Relaxed surfaces of TiMo2B2 (P4/mbm)

Miller indices refer to the conventional cell with roughly a = 6.0 Å, c = 3.1 Å. A slab's termination, or an adsorbate's site, needn't be the most stable one. Unless it was free, the lattice is the bulk crystal's, which may come from another functional.

A (001) slab (12 B, 12 Mo and 6 Ti atoms), relaxed in RPBE with the first 14 atoms held:
30
Lattice="6.0185 0 0 0 6.0185 0 0 0 22.6401" pbc="T T F"
Mo 1.948 1.062 6.221
Mo 4.957 1.948 6.221
Mo 1.062 4.071 6.221
Mo 4.071 4.957 6.221
Ti 0 0 7.637
B 3.675 0.665 7.64
B 0.665 2.344 7.64
Ti 3.009 3.009 7.637
B 5.353 3.675 7.64
B 2.344 5.353 7.64
Mo 1.95 1.059 9.276
Mo 4.959 1.95 9.276
Mo 1.059 4.068 9.276
Mo 4.068 4.959 9.276
Ti 0 0 10.821
B 3.659 0.65 10.83
B 0.65 2.359 10.83
Ti 3.009 3.009 10.821
B 5.369 3.659 10.83
B 2.359 5.369 10.83
Mo 1.916 1.093 12.457
Mo 4.925 1.916 12.457
Mo 1.093 4.103 12.457
Mo 4.103 4.925 12.457
B 3.619 0.609 13.889
B 0.609 2.4 13.889
B 5.409 3.619 13.889
B 2.4 5.409 13.889
Ti 0 0 14.145
Ti 3.009 3.009 14.145

A (001) slab (12 B, 12 Mo and 6 Ti atoms), relaxed in RPBE with the first 16 atoms held:
30
Lattice="6.0185 0 0 0 6.0185 0 0 0 22.6401" pbc="T T F"
Ti 0 0 5.96
Ti 3.009 3.009 5.96
B 3.62 0.611 6.221
B 0.611 2.399 6.221
B 5.408 3.62 6.221
B 2.399 5.408 6.221
Mo 1.919 1.091 7.656
Mo 4.928 1.919 7.656
Mo 1.091 4.1 7.656
Mo 4.1 4.928 7.656
Ti 0 0 9.276
B 3.672 0.662 9.276
B 0.662 2.347 9.276
Ti 3.009 3.009 9.276
B 5.356 3.672 9.276
B 2.347 5.356 9.276
Mo 1.958 1.052 10.827
Mo 4.967 1.958 10.827
Mo 1.052 4.061 10.827
Mo 4.061 4.967 10.827
Ti 0 0 12.475
B 3.675 0.666 12.471
B 0.666 2.344 12.471
Ti 3.009 3.009 12.475
B 5.353 3.675 12.471
B 2.344 5.353 12.471
Mo 1.948 1.062 13.889
Mo 4.957 1.948 13.889
Mo 1.062 4.071 13.889
Mo 4.071 4.957 13.889

A (001) slab with CO added as an adsorbate (12 B, 1 C, 12 Mo, 1 O and 6 Ti atoms), relaxed in RPBE with the first 16 atoms held:
32
Lattice="6.0185 0 0 0 6.0185 0 0 0 22.6401" pbc="T T F"
Ti 0 0 5.96
Ti 3.009 3.009 5.96
B 3.62 0.611 6.221
B 0.611 2.399 6.221
B 5.408 3.62 6.221
B 2.399 5.408 6.221
Mo 1.919 1.091 7.656
Mo 4.928 1.919 7.656
Mo 1.091 4.1 7.656
Mo 4.1 4.928 7.656
Ti 0 0 9.276
B 3.672 0.662 9.276
B 0.662 2.347 9.276
Ti 3.009 3.009 9.276
B 5.356 3.672 9.276
B 2.347 5.356 9.276
Mo 1.966 1.053 10.832
Mo 4.961 1.968 10.833
Mo 1.057 4.058 10.834
Mo 4.054 4.963 10.825
Ti 6.017 6.015 12.372
B 3.658 0.676 12.472
B 0.661 2.346 12.485
Ti 3.009 3.01 12.493
B 5.339 3.676 12.491
B 2.364 5.341 12.504
Mo 1.852 1.033 13.912
Mo 4.997 1.861 13.939
Mo 1.019 4.135 13.927
Mo 4.135 5.033 13.913
C 0.108 6.009 14.698
O 5.074 0.264 15.517

A (001) slab with CO added as an adsorbate (12 B, 1 C, 12 Mo, 1 O and 6 Ti atoms), relaxed in RPBE with the first 16 atoms held:
32
Lattice="6.0185 0 0 0 6.0185 0 0 0 22.6401" pbc="T T F"
Ti 0 0 5.96
Ti 3.009 3.009 5.96
B 3.62 0.611 6.221
B 0.611 2.399 6.221
B 5.408 3.62 6.221
B 2.399 5.408 6.221
Mo 1.919 1.091 7.656
Mo 4.928 1.919 7.656
Mo 1.091 4.1 7.656
Mo 4.1 4.928 7.656
Ti 0 0 9.276
B 3.672 0.662 9.276
B 0.662 2.347 9.276
Ti 3.009 3.009 9.276
B 5.356 3.672 9.276
B 2.347 5.356 9.276
Mo 1.958 1.05 10.826
Mo 4.968 1.958 10.826
Mo 1.05 4.06 10.826
Mo 4.06 4.968 10.826
Ti 0 0 12.449
B 3.663 0.666 12.487
B 0.666 2.356 12.487
Ti 3.009 3.009 12.469
B 5.352 3.663 12.487
B 2.356 5.352 12.487
Mo 1.903 1.059 13.892
Mo 4.959 1.903 13.892
Mo 1.059 4.116 13.892
Mo 4.116 4.959 13.892
C 0 0 14.727
O 0 0 15.987
